Relaxed surfaces of BPC2 (Pna21)

Miller indices refer to the conventional cell with roughly a = 4.9 Å, b = 5.7 Å, c = 4.7 Å. A slab's termination, or an adsorbate's site, needn't be the most stable one. Unless it was free, the lattice is the bulk crystal's, which may come from another functional.

A (100) slab (12 B, 24 C and 12 P atoms), relaxed in r2SCAN:
48
Lattice="4.6793 0 0 0 5.6363 0 0 0 26.7652" pbc="T T F"
P 2.387 2.087 6.806
C 3.956 4.982 6.968
C 4.053 2.015 7.11
B 2.483 4.913 7.171
B 0.025 0.636 7.517
C 1.683 0.617 7.57
P 4.671 3.581 7.624
C 1.786 3.567 7.666
P 2.333 0.724 9.276
C 4.119 0.792 9.307
B 2.359 3.519 9.327
C 4.042 3.458 9.36
B 4.675 2.133 10.113
C 1.696 2.183 10.069
C 1.795 4.886 10.144
P 4.67 4.935 10.127
P 2.334 2.121 11.728
C 4.134 2.064 11.726
B 2.339 4.94 11.761
C 4.036 4.996 11.798
C 1.698 0.656 12.516
B 4.676 0.711 12.557
P 4.672 3.529 12.589
C 1.794 3.585 12.599
P 2.332 0.711 14.176
C 4.134 0.767 14.166
B 2.336 3.53 14.208
C 4.037 3.474 14.249
B 0 2.122 15.005
C 1.696 2.178 14.967
C 1.794 4.883 15.039
P 4.674 4.94 15.037
P 2.33 2.117 16.638
C 4.134 2.068 16.622
B 2.335 4.952 16.652
C 4.036 5.001 16.696
C 1.702 0.639 17.405
B 0.02 0.701 17.438
P 4.673 3.543 17.489
C 1.78 3.61 17.458
C 4.125 0.749 19.099
P 2.331 0.763 19.141
C 4.023 3.436 19.195
B 2.365 3.454 19.248
B 0.144 2.095 19.594
C 1.714 4.833 19.655
C 1.616 2.163 19.797
P 0.048 4.905 19.96

A (120) slab (20 B, 40 C and 20 P atoms), relaxed in r2SCAN:
80
Lattice="4.6793 0 0 0 11.2966 0 0 0 24.3674" pbc="T T F"
P 0.069 4.305 6.837
C 1.596 9.884 6.912
P 0.056 1.443 6.998
C 1.608 6.989 7.018
C 1.721 1.519 7.087
B 0.136 7.093 7.161
B 0.121 9.875 7.181
C 1.731 4.286 7.257
B 2.359 5.706 7.588
C 4.02 5.764 7.614
P 2.301 8.437 7.598
C 4.115 8.494 7.589
P 2.311 11.258 7.642
B 2.364 2.881 7.67
C 4.018 2.875 7.735
C 4.105 11.226 7.679
B 0.008 2.831 9.344
C 1.675 2.83 9.302
C 1.781 5.712 9.327
P 4.668 5.676 9.311
P 0.021 8.501 9.34
B 0.023 0.006 9.367
C 1.822 8.498 9.395
C 1.701 11.247 9.368
P 2.334 1.401 10.146
C 4.137 1.422 10.074
P 2.327 4.242 10.147
B 2.344 7.1 10.134
B 2.344 9.899 10.146
C 4.046 9.97 10.118
C 4.128 4.192 10.161
C 4.04 7.085 10.204
C 1.7 7.068 11.7
P 4.676 1.447 11.79
B 0 4.248 11.765
C 1.698 4.184 11.816
B 0.002 7.073 11.759
P 0 9.922 11.792
C 1.8 9.969 11.756
C 1.798 1.438 11.856
C 4.138 5.665 12.511
B 2.342 0.029 12.608
B 2.339 2.854 12.603
C 4.037 2.919 12.551
P 2.336 5.655 12.577
C 4.14 8.43 12.612
P 2.34 8.478 12.575
C 4.039 0.035 12.667
B 0.004 0.002 14.234
C 1.701 0.018 14.163
C 1.788 2.91 14.207
P 4.667 2.861 14.22
P 4.674 5.702 14.221
C 1.706 8.429 14.249
B 0.004 8.5 14.221
C 1.797 5.681 14.293
C 4.121 1.391 15.041
B 2.347 4.272 15.023
B 2.363 7.097 15.001
C 4.041 7.152 14.999
P 2.361 9.898 15.027
C 4.162 9.901 14.972
P 2.328 1.426 15.056
C 4.015 4.273 15.065
C 1.678 4.227 16.633
B 0.025 4.221 16.697
P 4.651 7.141 16.725
C 1.765 7.173 16.689
C 1.68 1.338 16.754
B 0.02 1.397 16.779
C 1.775 9.906 16.778
P 4.641 9.962 16.77
C 4.071 2.816 17.11
B 2.476 0.009 17.206
B 2.46 8.524 17.187
C 3.947 0.113 17.35
C 4.06 5.584 17.281
P 2.396 5.66 17.369
P 2.408 2.797 17.53
C 3.936 8.515 17.456

A (110) slab (12 B, 24 C and 12 P atoms), relaxed in r2SCAN with the first 19 atoms held:
48
Lattice="4.6793 0 0 0 7.4652 0 0 0 24.1903" pbc="T T F"
C 4.041 4.545 9.979
C 1.701 1.286 10.524
B 4.678 1.352 10.516
B 2.338 7.231 10.837
C 4.041 7.298 10.829
C 1.701 4.039 11.374
B 4.678 4.022 11.439
P 2.334 2.414 11.74
C 4.136 2.447 11.691
P 4.674 6.708 12.387
C 1.796 6.761 12.361
C 4.136 5.032 12.688
P 2.334 5.085 12.662
P 4.674 1.914 13.309
C 1.796 1.881 13.358
B 2.338 0.307 13.609
C 4.041 0.289 13.675
C 1.701 4.495 14.22
B 4.678 4.562 14.212
C 1.581 5.468 6.997
B 0.082 5.533 7.12
C 3.928 4.252 7.246
B 2.426 4.266 7.412
C 1.593 0.811 7.78
P 2.305 6.714 7.947
C 4.107 6.771 7.941
B 0.112 0.737 8.028
P 4.663 3.494 8.618
C 1.774 3.523 8.668
P 2.314 1.862 8.931
C 4.109 1.829 8.968
P 0.008 6.163 9.614
C 1.811 6.138 9.664
B 2.342 4.579 9.925
B 2.356 2.98 14.514
C 4.039 3.047 14.525
B 0.011 7.212 15.145
C 1.68 7.247 15.08
P 2.33 5.641 15.447
C 4.126 5.679 15.388
C 1.783 2.498 16.106
C 4.066 0.83 16.16
P 4.672 2.464 16.153
P 2.376 0.818 16.383
C 1.689 4.94 16.926
B 2.46 3.594 17.04
P 4.676 5.093 17.047
C 3.929 3.524 17.317

A (001) slab (12 B, 24 C and 12 P atoms), relaxed in r2SCAN with the first 16 atoms held:
48
Lattice="4.8951 0 0 0 5.6363 0 0 0 25.9758" pbc="T T F"
C 2.086 0.648 11.499
C 4.534 2.17 11.499
C 2.004 3.578 11.595
C 4.451 4.876 11.595
P 0.429 0.703 12.133
P 2.876 2.115 12.133
B 0.399 3.522 12.137
B 2.846 4.932 12.137
C 0.361 3.466 13.839
C 2.809 4.988 13.839
C 0.444 0.76 13.934
C 2.891 2.058 13.934
B 2.049 0.704 14.477
B 4.496 2.114 14.477
P 2.019 3.521 14.472
P 4.467 4.933 14.472
C 1.354 0.631 6.793
C 3.802 2.187 6.793
B 4.414 3.511 7.13
B 1.966 4.944 7.13
P 4.632 0.753 7.415
P 2.185 2.065 7.415
C 1.051 3.599 7.52
C 3.498 4.855 7.52
C 0.443 3.513 9.144
C 2.891 4.941 9.144
C 0.32 0.802 9.245
C 2.767 2.016 9.245
B 1.987 0.704 9.763
B 4.435 2.114 9.763
P 2.054 3.485 9.818
P 4.501 4.969 9.818
C 2.084 0.653 16.165
C 4.532 2.165 16.165
C 1.999 3.591 16.285
C 4.447 4.863 16.285
P 0.423 0.683 16.795
P 2.87 2.135 16.795
B 0.404 3.523 16.837
B 2.852 4.932 16.837
C 0.498 0.768 18.61
C 2.946 2.051 18.61
C 0.397 3.483 18.572
C 2.844 4.971 18.572
B 2.108 0.691 18.777
B 4.556 2.127 18.777
P 2.048 3.507 19.4
P 4.496 4.947 19.4

A (110) slab (24 B, 48 C and 24 P atoms), relaxed in r2SCAN:
96
Lattice="4.6793 0 0 0 14.9304 0 0 0 25.0489" pbc="T T F"
C 1.595 12.95 6.975
B 0.096 13.003 7.103
C 3.943 11.718 7.216
B 2.444 11.744 7.388
C 1.597 0.828 7.771
C 1.593 8.242 7.754
P 2.314 14.185 7.938
C 4.118 14.237 7.934
B 0.12 0.733 8.028
P 2.344 6.687 8.019
B 0.122 8.191 8.011
C 4.032 6.837 8.121
C 1.79 10.988 8.641
P 4.678 10.967 8.59
P 0.03 3.492 8.692
P 2.322 1.867 8.924
C 1.718 3.5 8.906
P 2.335 9.324 8.904
C 4.112 1.823 8.96
C 4.13 9.3 8.954
P 4.667 6.146 9.604
P 0.018 13.624 9.606
C 1.785 6.106 9.672
C 1.822 13.606 9.652
B 2.341 4.576 9.923
B 2.357 12.042 9.914
C 4.014 4.54 9.982
C 4.054 11.994 9.962
B 0.024 1.345 10.548
C 1.705 1.284 10.544
B 0.014 8.819 10.513
C 1.71 8.752 10.507
B 2.347 7.243 10.825
C 4.039 7.302 10.827
B 2.35 14.691 10.828
C 4.049 14.762 10.824
C 1.687 4.031 11.404
B 0.012 11.491 11.422
C 1.711 11.507 11.367
B 0.008 4.008 11.454
C 4.144 2.444 11.697
P 2.345 9.883 11.719
C 4.147 9.914 11.67
P 2.341 2.403 11.753
P 4.674 6.706 12.378
C 1.793 6.761 12.359
P 0.007 14.172 12.389
C 1.805 14.228 12.368
C 4.133 5.033 12.69
P 2.334 5.088 12.671
C 4.145 12.496 12.681
P 2.346 12.551 12.66
P 0.005 1.91 13.33
P 0.001 9.39 13.296
C 1.808 1.88 13.379
C 1.804 9.349 13.352
B 2.352 0.303 13.627
B 2.348 7.785 13.595
C 4.026 7.763 13.645
C 4.051 0.286 13.682
C 1.699 4.491 14.222
B 0.007 4.551 14.224
B 0.01 12.033 14.22
C 1.71 11.962 14.225
B 2.354 2.974 14.536
C 4.049 3.041 14.542
B 2.364 10.449 14.501
C 4.045 10.509 14.505
B 0.002 7.218 15.126
C 1.675 7.254 15.067
B 0.018 14.682 15.135
C 1.714 14.729 15.086
P 2.327 5.648 15.444
C 4.125 5.687 15.377
P 2.358 13.1 15.443
C 4.162 13.118 15.397
C 1.79 2.494 16.095
P 4.674 2.469 16.145
C 4.057 8.293 16.143
P 4.662 9.927 16.125
C 1.773 9.971 16.089
C 4.13 0.806 16.408
P 2.37 8.302 16.357
P 2.338 0.826 16.459
C 1.693 4.957 16.928
B 2.462 3.603 17.037
P 0.004 5.106 17.03
B 2.46 11.06 17.021
C 1.778 12.487 17.114
P 4.653 12.538 17.111
C 3.933 3.552 17.295
C 3.937 10.965 17.278
B 0.104 0.05 17.661
C 1.603 0.076 17.833
B 2.436 13.72 17.946
C 3.935 13.774 18.074
